Relaxed point defects in Y3Au3Sb4 (I-43d)

Each is one defect in a periodic cell, named by the atoms that it adds and removes. Nearby atoms may have rearranged, and its site needn't be the most stable one. Unless it was free, the lattice is the bulk crystal's, which may come from another functional.

One Sb vacancy (Au18Sb23Y18, charge +3), relaxed in r2SCAN:
59
Lattice="0 -9.9078 0 0 0 9.9078 -14.8617 -4.9539 4.9539" pbc="T T T"
Sb -0.814 -5.974 0.935
Sb -3.29 -1.627 1.575
Y -6.242 -9.921 2.481
Au -1.274 -9.919 2.548
Y -3.775 -4.96 2.467
Sb -3.35 -8.28 3.302
Sb -6.608 -6.538 3.359
Y -9.849 -7.486 3.708
Au -4.931 -2.463 3.692
Y -0.039 -7.435 3.884
Sb -9.06 -10.749 4.089
Sb -0.89 -4.12 4.086
Sb -10.954 -4.034 4.136
Y -12.347 -10.973 4.915
Au -12.283 -6.232 4.921
Au -7.383 -8.667 4.96
Au -2.532 -6.201 4.952
Y -7.43 -3.695 4.957
Y -2.528 -1.235 4.996
Sb -5.789 -10.773 5.81
Sb -4.095 -4.079 5.819
Au -0.026 -2.442 6.129
Au -9.927 -12.374 6.157
Y -14.843 -7.534 6.244
Y -4.952 -7.429 6.268
Sb -11.578 -8.299 6.607
Sb -1.634 -8.303 6.61
Sb -8.259 -6.576 6.578
Y -8.658 -9.916 7.419
Y -10.983 -5.002 7.428
Au -6.188 -4.918 7.431
Y -1.258 -4.915 7.379
Au -13.64 -9.989 7.488
Au -3.709 -9.952 7.487
Sb -11.525 -11.537 8.251
Sb -8.295 -3.318 8.251
Sb -1.536 -1.58 8.343
Au -9.87 -7.459 8.671
Y -4.928 -2.5 8.723
Sb -13.959 -5.754 8.865
Sb -5.831 -9.065 9.053
Sb -4.12 -5.808 9.067
Au -12.32 -13.637 9.829
Au -7.412 -11.164 9.893
Y -12.379 -8.661 9.888
Y -2.575 -8.601 9.888
Y -7.45 -6.136 9.921
Au -2.399 -3.78 9.923
Sb -9.027 -9.052 10.76
Sb -10.778 -5.83 10.752
Y -9.896 -12.372 11.1
Au -5.017 -7.435 11.163
Sb -13.19 -11.576 11.52
Sb -6.63 -3.338 11.56
Au -11.142 -9.886 12.319
Y -13.568 -4.956 12.27
Au -8.761 -4.949 12.437
Sb -13.275 -8.264 13.201
Au -14.842 -12.288 13.609

One Sb vacancy (Au18Sb23Y18, charge -3), relaxed in r2SCAN:
59
Lattice="0 -9.9078 0 0 0 9.9078 -14.8617 -4.9539 4.9539" pbc="T T T"
Sb -0.832 -5.879 0.839
Sb -3.332 -1.604 1.651
Au -1.184 -9.762 2.392
Y -6.191 -9.904 2.473
Y -3.736 -4.947 2.453
Sb -6.555 -6.582 3.316
Sb -3.384 -8.274 3.397
Y -9.911 -7.416 3.716
Au -4.948 -2.457 3.733
Y -0.075 -7.479 3.768
Sb -9.061 -10.788 4.076
Sb -10.861 -4.15 4.102
Sb -0.877 -4.08 4.091
Y -12.438 -11.131 4.829
Y -7.441 -3.717 4.928
Y -2.424 -1.189 4.934
Au -7.435 -8.678 4.972
Au -12.463 -6.175 5.036
Au -2.495 -6.141 4.961
Sb -5.82 -10.769 5.84
Sb -4.108 -4.064 5.837
Au -9.95 -12.446 6.146
Y -4.958 -7.431 6.19
Y -14.843 -7.257 6.27
Sb -11.497 -8.347 6.562
Sb -1.637 -8.253 6.566
Sb -8.296 -6.565 6.564
Y -8.756 -9.956 7.407
Au -13.663 -9.932 7.4
Y -11.224 -5.048 7.398
Au -6.21 -4.918 7.428
Au -3.693 -9.917 7.452
Y -1.212 -4.953 7.468
Sb -11.61 -11.618 8.221
Sb -8.342 -3.351 8.282
Sb -1.593 -1.588 8.314
Au -9.88 -7.428 8.671
Y -4.908 -2.47 8.712
Sb -5.819 -9.055 9.037
Sb -14.045 -5.789 9.016
Sb -4.09 -5.797 9.037
Au -12.392 -13.668 9.939
Au -7.429 -11.171 9.881
Y -12.414 -8.688 9.855
Y -2.283 -8.625 9.919
Y -7.405 -6.206 9.916
Au -2.397 -3.701 9.938
Sb -9.007 -9.055 10.738
Sb -10.767 -5.848 10.788
Y -9.93 -12.431 11.148
Au -4.886 -7.47 11.115
Au -14.844 -7.425 11.171
Sb -13.218 -11.457 11.463
Sb -6.563 -3.345 11.522
Au -11.105 -9.86 12.328
Au -8.673 -4.953 12.403
Y -13.623 -4.94 12.535
Sb -13.221 -8.302 13.246
Au -14.745 -12.46 13.643

One Sb vacancy (Au18Sb23Y18, charge -1), relaxed in r2SCAN:
59
Lattice="0 -9.9078 0 0 0 9.9078 -14.8617 -4.9539 4.9539" pbc="T T T"
Sb -0.79 -5.933 0.868
Sb -3.33 -1.625 1.648
Au -1.191 -9.823 2.397
Y -6.211 -9.919 2.488
Y -3.778 -4.953 2.487
Sb -6.579 -6.572 3.316
Sb -3.373 -8.299 3.388
Y -0.084 -7.482 3.74
Y -9.892 -7.432 3.698
Au -4.94 -2.45 3.744
Sb -9.065 -10.759 4.068
Sb -10.9 -4.071 4.084
Sb -0.89 -4.096 4.096
Y -12.394 -11.051 4.895
Au -12.391 -6.15 4.948
Y -7.429 -3.723 4.938
Au -7.416 -8.669 4.971
Au -2.488 -6.173 4.967
Y -2.45 -1.197 4.951
Sb -4.105 -4.079 5.843
Sb -5.812 -10.765 5.859
Au -9.915 -12.412 6.138
Y -4.944 -7.443 6.223
Y -14.847 -7.32 6.247
Au -0.022 -2.487 6.2
Sb -11.564 -8.279 6.546
Sb -1.618 -8.288 6.597
Sb -8.282 -6.567 6.572
Y -8.688 -9.942 7.423
Y -11.114 -5.007 7.39
Au -6.2 -4.934 7.443
Au -13.655 -9.926 7.466
Au -3.684 -9.932 7.478
Y -1.236 -4.959 7.463
Sb -11.563 -11.56 8.212
Sb -8.327 -3.344 8.271
Sb -1.582 -1.609 8.34
Au -9.901 -7.442 8.654
Y -4.913 -2.491 8.713
Sb -5.816 -9.069 9.048
Sb -14.039 -5.785 8.985
Sb -4.094 -5.828 9.06
Au -12.38 -13.634 9.848
Au -7.427 -11.177 9.894
Y -2.355 -8.651 9.95
Y -12.416 -8.614 9.885
Y -7.415 -6.204 9.924
Au -2.417 -3.748 9.965
Sb -9.027 -9.051 10.742
Sb -10.774 -5.815 10.756
Y -9.925 -12.406 11.134
Au -4.92 -7.479 11.143
Sb -13.213 -11.525 11.49
Sb -6.582 -3.349 11.549
Au -11.142 -9.874 12.312
Y -13.618 -4.947 12.339
Au -8.708 -4.948 12.417
Sb -13.249 -8.274 13.238
Au -14.757 -12.416 13.63

One interstitial Sb atom (Au18Sb25Y18, charge +1), relaxed in r2SCAN:
61
Lattice="0 -9.9078 0 0 0 9.9078 -14.8617 -4.9539 4.9539" pbc="T T T"
Sb -3.235 -1.697 1.597
Sb -1.7 -6.637 1.71
Y -6.304 -9.938 2.435
Au -1.213 -9.816 2.534
Y -3.973 -4.867 2.456
Sb -6.568 -6.627 3.345
Sb -3.495 -8.506 3.437
Au -4.948 -2.342 3.681
Y -9.821 -7.489 3.814
Sb -9.013 -10.811 4.107
Sb -10.699 -4.212 4.126
Sb -0.841 -4.192 4.058
Au -2.6 -6.269 4.812
Y -12.136 -11.411 4.924
Y -7.353 -3.785 4.941
Y -2.399 -1.352 4.944
Au -7.345 -8.718 4.993
Au -12.374 -6.239 4.987
Sb -13.953 -14.017 5.834
Sb -5.831 -10.834 5.843
Sb -4.158 -4.095 5.761
Au -9.755 -12.519 6.211
Y -4.939 -7.462 6.285
Y -14.786 -7.272 6.438
Sb -11.471 -8.325 6.615
Sb -1.627 -8.295 6.585
Sb -8.255 -6.62 6.588
Y -1.466 -5.025 7.193
Au -3.703 -10.004 7.319
Au -13.578 -9.983 7.438
Y -8.675 -9.954 7.416
Y -11.118 -5.025 7.459
Au -6.165 -4.974 7.468
Sb -11.49 -11.617 8.244
Sb -1.614 -1.679 8.212
Sb -8.269 -3.424 8.322
Au -9.836 -7.466 8.694
Y -4.897 -2.528 8.673
Y -14.728 -12.456 8.912
Sb -5.785 -9.13 9.018
Sb -4.074 -5.895 9.057
Sb -13.974 -5.838 9.141
Au -7.409 -11.209 9.839
Y -2.472 -8.935 9.832
Y -12.318 -8.817 9.851
Y -7.371 -6.256 9.906
Au -2.459 -3.782 9.873
Au -12.209 -13.709 9.965
Sb -9.006 -9.119 10.758
Sb -10.729 -5.933 10.815
Au -14.813 -7.576 11.137
Au -4.961 -7.538 11.143
Y -9.827 -12.442 11.18
Sb -13.125 -11.616 11.544
Sb -6.611 -3.336 11.54
Au -11.087 -9.945 12.378
Au -8.646 -5.051 12.378
Y -13.654 -4.977 12.383
Sb -13.053 -8.188 13.108
Au -14.813 -12.478 13.605
Sb -14.745 -9.877 14.754

One interstitial Sb atom (Au18Sb25Y18, charge +3), relaxed in r2SCAN:
61
Lattice="0 -9.9078 0 0 0 9.9078 -14.8617 -4.9539 4.9539" pbc="T T T"
Sb -3.265 -1.605 1.6
Sb -1.46 -6.948 1.801
Y -6.384 -9.947 2.436
Y -3.978 -4.898 2.375
Au -1.262 -9.708 2.504
Sb -3.607 -8.444 3.375
Sb -6.602 -6.6 3.36
Au -4.965 -2.385 3.643
Y -9.842 -7.485 3.805
Sb -0.865 -4.143 4.03
Sb -9.051 -10.791 4.127
Sb -10.765 -4.169 4.16
Au -2.612 -6.244 4.75
Y -2.441 -1.322 4.914
Y -12.179 -11.347 4.986
Au -7.389 -8.703 4.997
Au -12.371 -6.25 4.955
Y -7.387 -3.757 4.957
Sb -4.173 -4.109 5.689
Sb -13.928 -13.996 5.779
Sb -5.859 -10.831 5.792
Au -9.794 -12.482 6.229
Y -4.993 -7.432 6.253
Y -14.834 -7.228 6.413
Sb -11.508 -8.3 6.601
Sb -1.685 -8.23 6.591
Sb -8.284 -6.593 6.597
Y -1.533 -4.94 7.172
Au -3.751 -9.993 7.265
Au -13.593 -9.922 7.438
Y -8.709 -9.926 7.432
Y -11.136 -4.996 7.465
Au -6.17 -4.953 7.461
Sb -1.664 -1.663 8.189
Sb -11.515 -11.596 8.279
Sb -8.291 -3.406 8.319
Y -4.966 -2.478 8.648
Au -0.045 -7.467 8.679
Au -9.903 -7.441 8.693
Sb -5.872 -9.101 8.973
Y -14.655 -12.37 9.121
Sb -4.099 -5.851 9.085
Sb -14.044 -5.727 9.094
Y -2.654 -8.869 9.741
Au -7.453 -11.189 9.843
Sb -0.042 -4.917 9.83
Y -12.337 -8.821 9.872
Y -7.456 -6.197 9.895
Au -2.534 -3.712 9.899
Au -12.198 -13.704 10.012
Sb -9.065 -9.1 10.763
Sb -10.764 -5.935 10.846
Au -14.834 -7.511 11.089
Au -5.083 -7.526 11.11
Y -9.844 -12.412 11.206
Sb -6.63 -3.331 11.524
Sb -13.118 -11.621 11.645
Au -11.129 -9.913 12.417
Y -13.728 -4.961 12.39
Au -8.69 -5.015 12.416
Sb -13.151 -8.195 13.119

One interstitial Sb atom (Au18Sb25Y18, charge -1), loosely relaxed in r2SCAN:
61
Lattice="0 -9.9078 0 0 0 9.9078 -14.8617 -4.9539 4.9539" pbc="T T T"
Sb -0.843 -5.825 0.924
Sb -3.395 -1.639 1.605
Y -6.203 -9.913 2.473
Y -3.763 -4.954 2.476
Au -1.292 -9.948 2.552
Sb -3.373 -8.287 3.289
Sb -6.589 -6.555 3.352
Y -9.894 -7.435 3.731
Au -4.965 -2.483 3.707
Y -0.052 -7.441 3.949
Sb -9.023 -10.724 4.029
Sb -10.799 -4.05 4.098
Sb -0.919 -4.162 4.159
Au -12.32 -6.208 4.847
Au -7.396 -8.668 4.939
Y -7.423 -3.73 4.924
Y -2.541 -1.211 4.921
Y -12.191 -10.929 4.986
Au -2.596 -6.218 4.98
Sb -5.826 -10.778 5.82
Sb -4.124 -4.089 5.805
Au -9.781 -12.334 6.155
Y -4.979 -7.448 6.219
Y -14.839 -7.693 6.42
Sb -13.409 -13.26 6.454
Sb -1.652 -8.257 6.642
Sb -11.579 -8.229 6.589
Sb -8.279 -6.584 6.555
Y -8.612 -9.907 7.433
Y -11.017 -4.932 7.373
Au -6.211 -4.941 7.392
Au -3.726 -9.879 7.469
Y -1.201 -5.051 7.451
Au -13.551 -10.027 7.66
Sb -1.836 -1.88 8.06
Sb -8.275 -3.325 8.285
Sb -11.282 -11.424 8.375
Au -9.858 -7.463 8.642
Y -4.972 -2.506 8.695
Sb -5.838 -9.048 9.044
Sb -14.002 -5.791 9.012
Sb -4.153 -5.756 9.053
Au -12.252 -13.573 9.82
Sb -0.159 -0.185 9.811
Au -7.396 -11.153 9.922
Y -12.352 -8.556 9.904
Y -2.589 -8.382 9.873
Y -7.454 -6.156 9.896
Au -2.438 -3.738 9.966
Sb -10.717 -5.801 10.725
Sb -8.993 -9.018 10.761
Au -14.85 -7.43 11.102
Au -5.044 -7.394 11.143
Y -9.86 -12.365 11.158
Sb -13.197 -11.516 11.532
Sb -6.606 -3.366 11.53
Y -13.499 -4.937 12.164
Au -11.131 -9.833 12.285
Au -8.707 -4.966 12.429
Sb -13.27 -8.31 13.185
Au -14.608 -12.304 13.734

One interstitial Sb atom (Au18Sb25Y18, charge +2, atomic moments summing to 0.6 μB), relaxed in r2SCAN:
61
Lattice="0 -9.9078 0 0 0 9.9078 -14.8617 -4.9539 4.9539" pbc="T T T"
Sb -3.266 -1.632 1.598
Sb -1.574 -6.788 1.763
Y -6.364 -9.943 2.437
Y -3.979 -4.899 2.405
Au -1.256 -9.695 2.499
Sb -6.609 -6.605 3.35
Sb -3.584 -8.458 3.408
Au -4.968 -2.374 3.656
Y -9.852 -7.475 3.808
Sb -9.056 -10.793 4.119
Sb -10.752 -4.18 4.144
Sb -0.869 -4.152 4.05
Au -2.624 -6.247 4.792
Y -2.435 -1.313 4.911
Y -12.183 -11.366 4.959
Au -7.389 -8.704 4.992
Au -12.393 -6.236 4.972
Y -7.39 -3.764 4.95
Sb -4.183 -4.092 5.723
Sb -13.951 -13.997 5.8
Sb -5.863 -10.828 5.806
Au -9.797 -12.49 6.222
Y -4.99 -7.437 6.266
Y -14.837 -7.217 6.431
Sb -11.503 -8.301 6.606
Sb -1.674 -8.248 6.588
Sb -8.289 -6.598 6.591
Y -1.518 -4.961 7.181
Au -3.748 -9.99 7.28
Au -13.603 -9.928 7.436
Y -8.71 -9.93 7.424
Y -11.15 -5.002 7.463
Au -6.186 -4.957 7.466
Sb -1.662 -1.661 8.193
Sb -11.521 -11.594 8.264
Sb -8.301 -3.406 8.321
Au -0.03 -7.47 8.673
Au -9.888 -7.442 8.695
Y -4.955 -2.492 8.652
Y -14.694 -12.387 9.034
Sb -5.854 -9.111 8.987
Sb -4.104 -5.866 9.074
Sb -14.039 -5.752 9.115
Au -7.451 -11.194 9.843
Y -2.598 -8.887 9.771
Y -12.343 -8.812 9.862
Y -7.438 -6.215 9.902
Au -2.526 -3.73 9.887
Au -12.216 -13.696 9.995
Sb -9.054 -9.103 10.762
Sb -10.766 -5.928 10.833
Au -14.835 -7.521 11.11
Au -5.054 -7.533 11.122
Y -9.853 -12.416 11.2
Sb -6.635 -3.331 11.532
Sb -13.14 -11.606 11.605
Au -11.128 -9.916 12.402
Au -8.689 -5.021 12.398
Y -13.713 -4.949 12.395
Sb -13.119 -8.176 13.111
Sb -14.851 -9.846 14.77

One interstitial Sb atom (Au18Sb25Y18, charge +4, atomic moments summing to 0.6 μB), relaxed in r2SCAN:
61
Lattice="0 -9.9078 0 0 0 9.9078 -14.8617 -4.9539 4.9539" pbc="T T T"
Sb -3.259 -1.603 1.601
Sb -1.487 -6.875 1.816
Y -6.383 -9.943 2.44
Y -3.993 -4.88 2.367
Au -1.264 -9.672 2.517
Sb -6.603 -6.608 3.347
Sb -3.609 -8.444 3.382
Au -4.97 -2.381 3.645
Y -9.852 -7.483 3.811
Sb -0.848 -4.143 4.04
Sb -9.05 -10.788 4.124
Sb -10.769 -4.178 4.163
Au -2.598 -6.249 4.731
Y -7.389 -3.761 4.947
Y -2.444 -1.327 4.916
Y -12.163 -11.345 4.982
Au -7.392 -8.704 4.997
Au -12.386 -6.248 4.971
Sb -4.172 -4.121 5.684
Sb -13.941 -13.986 5.784
Sb -5.861 -10.835 5.795
Au -9.792 -12.487 6.225
Y -4.997 -7.431 6.246
Y -14.843 -7.215 6.427
Sb -11.526 -8.313 6.608
Sb -1.684 -8.245 6.593
Sb -8.283 -6.599 6.593
Y -1.543 -4.941 7.159
Au -3.752 -10.008 7.278
Au -13.616 -9.976 7.422
Y -8.708 -9.934 7.432
Y -11.119 -5.006 7.467
Au -6.178 -4.961 7.453
Sb -1.65 -1.653 8.197
Sb -11.512 -11.595 8.277
Sb -8.291 -3.409 8.318
Au -9.899 -7.451 8.688
Au -0.061 -7.435 8.695
Y -4.971 -2.493 8.657
Sb -5.85 -9.114 8.974
Y -14.651 -12.385 9.139
Sb -4.102 -5.837 9.072
Sb -14.052 -5.73 9.089
Y -2.645 -8.874 9.734
Au -7.445 -11.187 9.837
Sb -0.029 -4.909 9.836
Y -12.338 -8.833 9.866
Y -7.455 -6.203 9.9
Au -2.511 -3.71 9.9
Au -12.192 -13.707 10.01
Sb -9.063 -9.102 10.76
Sb -10.766 -5.942 10.835
Au -14.841 -7.503 11.098
Au -5.055 -7.516 11.101
Y -9.837 -12.41 11.205
Sb -6.638 -3.328 11.523
Sb -13.124 -11.62 11.646
Au -11.128 -9.916 12.409
Au -8.697 -5.021 12.413
Y -13.724 -4.947 12.391
Sb -13.14 -8.186 13.113

One interstitial Y atom (Au18Sb24Y19, charge +3, atomic moments summing to 1.4 μB), relaxed in r2SCAN:
61
Lattice="0 -9.9078 0 0 0 9.9078 -14.8617 -4.9539 4.9539" pbc="T T T"
Sb -0.801 -5.802 0.798
Sb -3.223 -1.677 1.624
Au -1.202 -9.793 2.328
Y -3.44 -4.953 2.267
Y -6.067 -10 2.53
Sb -6.835 -6.843 3.123
Sb -3.297 -8.203 3.266
Au -4.776 -2.541 3.776
Y -9.959 -7.449 3.887
Sb -0.95 -4.079 4.126
Sb -9.111 -10.7 4.181
Sb -10.812 -4.105 4.16
Sb -5.169 -5.201 4.819
Y -2.381 -0.875 4.798
Y -12.412 -11.102 4.98
Au -12.4 -6.211 5.02
Y -7.647 -3.417 4.967
Au -7.37 -8.715 5.076
Au -2.478 -6.165 5.07
Sb -13.923 -13.986 5.848
Sb -5.765 -10.903 5.851
Au -0.08 -2.461 6.143
Y -14.857 -7.453 6.238
Au -10.042 -12.328 6.269
Y -4.926 -7.696 6.527
Y -3.474 -3.457 6.487
Sb -1.686 -8.294 6.628
Sb -11.563 -8.291 6.652
Sb -8.253 -6.568 6.651
Au -6.179 -4.775 7.436
Au -13.665 -9.92 7.499
Y -8.758 -9.869 7.494
Y -0.818 -5.103 7.456
Y -11.187 -4.959 7.479
Au -3.744 -10.222 7.563
Sb -8.357 -3.292 8.306
Sb -1.501 -1.591 8.311
Sb -11.566 -11.488 8.381
Y -14.856 -12.379 8.725
Au -9.894 -7.382 8.719
Sb -14.03 -5.787 9.038
Sb -4.115 -5.786 8.975
Sb -5.841 -9.128 9.155
Y -5.17 -2.459 9.166
Au -2.422 -3.735 9.661
Au -12.367 -13.633 9.905
Y -2.5 -8.651 9.867
Y -12.394 -8.631 9.928
Y -7.471 -6.047 9.87
Au -7.635 -11.104 10.023
Sb -10.769 -5.784 10.82
Sb -9.056 -8.939 10.854
Au -4.962 -7.398 11.126
Y -9.982 -12.388 11.259
Sb -13.153 -11.577 11.575
Sb -6.671 -3.275 11.673
Au -11.139 -9.841 12.411
Y -13.557 -5.01 12.372
Au -8.71 -4.937 12.484
Sb -13.228 -8.236 13.225
Au -14.786 -12.548 13.639

One interstitial Y atom (Au18Sb24Y19, charge +1), relaxed in r2SCAN:
61
Lattice="0 -9.9078 0 0 0 9.9078 -14.8617 -4.9539 4.9539" pbc="T T T"
Sb -0.857 -5.685 0.756
Au -1.342 -9.989 2.119
Y -4.082 -5.226 2.272
Y -6.664 -10.002 2.621
Sb -2.263 -2.927 2.878
Sb -3.345 -8.398 3.248
Sb -6.677 -6.727 3.265
Y -0.001 -7.568 3.468
Y -9.911 -7.456 3.648
Au -4.962 -2.432 3.596
Sb -10.781 -4.083 3.978
Sb -9.162 -10.802 4.113
Sb -0.481 -4.545 4.507
Au -2.541 -6.259 4.789
Au -12.325 -6.175 4.819
Y -12.335 -11.121 4.909
Y -7.445 -3.739 4.878
Au -7.518 -8.741 5.106
Y -2.429 -0.921 5.055
Sb -13.957 -13.917 5.639
Sb -5.766 -10.809 5.74
Sb -4.202 -4.227 5.651
Y -14.796 -7.393 5.873
Au -9.916 -12.506 6.14
Y -4.919 -7.561 6.098
Sb -11.578 -8.278 6.531
Sb -8.406 -6.588 6.464
Sb -1.667 -8.223 6.576
Au -6.281 -5.166 7.236
Y -8.813 -10.002 7.443
Au -13.639 -9.905 7.352
Y -11.237 -4.988 7.363
Y -1.488 -4.891 7.487
Au -3.693 -9.971 7.649
Sb -11.546 -11.576 8.191
Sb -8.306 -3.418 8.231
Y -5.029 -2.723 8.232
Sb -1.598 -1.658 8.269
Au -9.872 -7.399 8.601
Sb -5.912 -9.117 8.914
Sb -14.076 -5.782 8.913
Sb -4.24 -5.952 8.963
Au -12.403 -13.649 9.841
Au -7.296 -11.252 9.812
Y -2.265 -8.311 9.758
Y -12.304 -8.559 9.855
Y -7.424 -6.251 9.873
Au -2.803 -3.638 9.935
Sb -9.071 -9.123 10.658
Sb -10.766 -5.812 10.7
Y -9.915 -12.405 11.03
Y -3.938 -11.002 10.975
Au -5.037 -7.869 11.11
Au -14.841 -7.336 11.066
Sb -13.203 -11.466 11.332
Sb -6.55 -3.378 11.446
Au -11.167 -9.891 12.294
Au -8.682 -4.978 12.327
Y -13.684 -4.893 12.324
Sb -13.255 -8.247 13.119
Au -14.726 -12.149 13.454

One interstitial Y atom (Au18Sb24Y19, charge +4, atomic moments summing to 0.7 μB), loosely relaxed in r2SCAN:
61
Lattice="0 -9.9078 0 0 0 9.9078 -14.8617 -4.9539 4.9539" pbc="T T T"
Sb -0.794 -5.801 0.787
Sb -3.246 -1.732 1.65
Au -1.233 -9.832 2.322
Y -3.415 -4.989 2.254
Y -6.076 -10.006 2.532
Sb -6.846 -6.844 3.108
Sb -3.302 -8.195 3.248
Au -4.749 -2.56 3.815
Y -9.965 -7.443 3.885
Sb -0.964 -4.089 4.148
Sb -9.108 -10.701 4.184
Sb -10.814 -4.097 4.165
Sb -5.153 -5.188 4.802
Y -2.353 -0.817 4.809
Y -12.409 -11.092 4.981
Au -12.4 -6.203 5.014
Y -7.658 -3.427 4.974
Au -7.372 -8.714 5.073
Au -2.484 -6.183 5.062
Sb -13.947 -13.999 5.854
Sb -5.764 -10.911 5.859
Au -0.1 -2.431 6.145
Y -14.842 -7.456 6.218
Au -10.046 -12.32 6.274
Y -4.935 -7.694 6.524
Y -3.467 -3.491 6.52
Sb -1.688 -8.29 6.634
Sb -8.239 -6.561 6.645
Sb -11.573 -8.275 6.668
Y -0.812 -5.106 7.447
Au -6.167 -4.765 7.426
Au -13.673 -9.918 7.5
Y -8.761 -9.864 7.494
Y -11.183 -4.954 7.476
Au -3.739 -10.221 7.554
Sb -8.356 -3.287 8.3
Sb -1.507 -1.586 8.324
Sb -11.573 -11.483 8.386
Y -14.854 -12.401 8.712
Au -9.887 -7.376 8.715
Sb -14.034 -5.787 9.028
Sb -4.114 -5.79 8.972
Sb -5.836 -9.138 9.145
Y -5.173 -2.449 9.18
Au -2.421 -3.738 9.655
Au -12.363 -13.637 9.906
Y -12.393 -8.621 9.936
Y -2.488 -8.64 9.851
Y -7.468 -6.036 9.869
Au -7.64 -11.105 10.024
Sb -10.765 -5.785 10.812
Sb -9.055 -8.939 10.851
Au -4.975 -7.417 11.114
Y -9.986 -12.385 11.262
Sb -13.144 -11.574 11.57
Sb -6.668 -3.26 11.696
Au -11.136 -9.835 12.417
Y -13.549 -4.999 12.37
Au -8.715 -4.931 12.483
Sb -13.23 -8.231 13.221
Au -14.77 -12.547 13.638

One interstitial Y atom (Au18Sb24Y19, charge +2, atomic moments summing to 2.1 μB), loosely relaxed in r2SCAN:
61
Lattice="0 -9.9078 0 0 0 9.9078 -14.8617 -4.9539 4.9539" pbc="T T T"
Sb -0.799 -5.727 0.742
Au -1.316 -9.995 2.242
Y -4.07 -5.24 2.386
Y -6.628 -9.972 2.607
Sb -2.275 -2.801 2.681
Sb -3.381 -8.439 3.238
Sb -6.683 -6.706 3.272
Y -9.9 -7.463 3.606
Au -4.946 -2.452 3.612
Sb -10.785 -4.069 3.984
Sb -9.169 -10.787 4.095
Sb -0.564 -4.473 4.375
Au -2.516 -6.304 4.808
Au -12.282 -6.185 4.794
Y -12.33 -11.121 4.894
Y -7.431 -3.73 4.88
Au -7.535 -8.721 5.096
Y -2.498 -0.988 5.112
Sb -13.995 -14.015 5.672
Sb -4.164 -4.244 5.664
Sb -5.783 -10.783 5.751
Y -14.693 -7.432 5.882
Au -9.914 -12.486 6.132
Y -4.949 -7.553 6.088
Au -0.048 -2.433 6.133
Sb -11.552 -8.289 6.521
Sb -8.392 -6.57 6.483
Sb -1.675 -8.27 6.584
Au -6.246 -5.169 7.263
Y -8.81 -9.99 7.429
Au -13.604 -9.937 7.359
Y -11.216 -4.987 7.352
Y -1.425 -4.955 7.452
Au -3.723 -9.934 7.676
Sb -11.536 -11.58 8.194
Sb -8.304 -3.411 8.217
Y -5.061 -2.699 8.253
Sb -1.64 -1.65 8.321
Y -14.853 -12.517 8.424
Au -9.881 -7.403 8.6
Sb -5.948 -9.088 8.936
Sb -4.205 -5.876 9.042
Sb -14.07 -5.797 8.962
Au -12.405 -13.642 9.842
Au -7.352 -11.228 9.819
Y -12.33 -8.547 9.838
Y -2.289 -8.296 9.805
Y -7.441 -6.21 9.864
Au -2.671 -3.699 9.896
Sb -9.095 -9.105 10.662
Sb -10.766 -5.799 10.689
Y -4.006 -10.952 10.876
Y -9.917 -12.409 11.03
Au -5.043 -7.772 11.096
Sb -13.255 -11.479 11.337
Sb -6.538 -3.36 11.433
Au -11.188 -9.914 12.263
Y -13.661 -4.932 12.302
Au -8.682 -4.95 12.338
Sb -13.249 -8.26 13.104
Au -14.699 -12.257 13.482

One interstitial Au atom (Au19Sb24Y18, charge +1), loosely relaxed in r2SCAN:
61
Lattice="0 -9.9078 0 0 0 9.9078 -14.8617 -4.9539 4.9539" pbc="T T T"
Sb -0.849 -5.834 0.843
Sb -3.365 -1.634 1.595
Au -1.266 -9.852 2.365
Y -3.75 -4.948 2.416
Y -6.27 -9.915 2.482
Sb -3.389 -8.279 3.287
Sb -6.606 -6.604 3.368
Y -0.017 -7.475 3.739
Au -4.983 -2.428 3.699
Y -9.922 -7.473 3.759
Sb -9.089 -10.793 4.113
Sb -10.805 -4.14 4.116
Sb -0.92 -4.111 4.132
Y -2.514 -1.071 4.797
Au -2.483 -6.244 4.918
Y -7.5 -3.711 4.947
Y -12.394 -11.149 4.978
Au -7.428 -8.717 4.997
Au -12.401 -6.251 4.964
Sb -4.352 -4.337 5.59
Sb -13.957 -14.022 5.845
Sb -5.813 -10.807 5.866
Au -9.94 -12.418 6.203
Au -0.021 -2.484 6.208
Y -14.833 -7.476 6.327
Y -4.978 -7.513 6.252
Sb -11.585 -8.336 6.606
Sb -1.653 -8.324 6.568
Sb -8.331 -6.601 6.582
Au -2.831 -2.854 7.074
Y -8.747 -9.92 7.44
Y -1.114 -5.154 7.436
Y -11.19 -4.991 7.435
Au -13.669 -9.977 7.51
Au -3.718 -9.956 7.522
Au -6.261 -4.979 7.467
Sb -11.54 -11.542 8.305
Sb -8.358 -3.366 8.298
Sb -1.347 -1.355 8.58
Au -9.931 -7.448 8.677
Y -5.125 -2.511 8.843
Sb -5.871 -9.08 9.068
Sb -14.077 -5.815 9.058
Sb -4.132 -5.796 9.051
Au -12.367 -13.653 9.88
Au -7.544 -11.152 9.933
Y -12.413 -8.676 9.929
Y -2.525 -8.524 9.919
Y -7.49 -6.204 9.921
Au -2.424 -3.718 9.902
Sb -9.093 -9.043 10.788
Sb -10.785 -5.842 10.779
Au -5.038 -7.426 11.139
Y -9.948 -12.418 11.19
Sb -13.216 -11.571 11.53
Sb -6.653 -3.342 11.562
Au -11.173 -9.899 12.396
Y -13.526 -4.977 12.355
Au -8.709 -5.008 12.424
Sb -13.289 -8.327 13.255
Au -14.795 -12.494 13.634
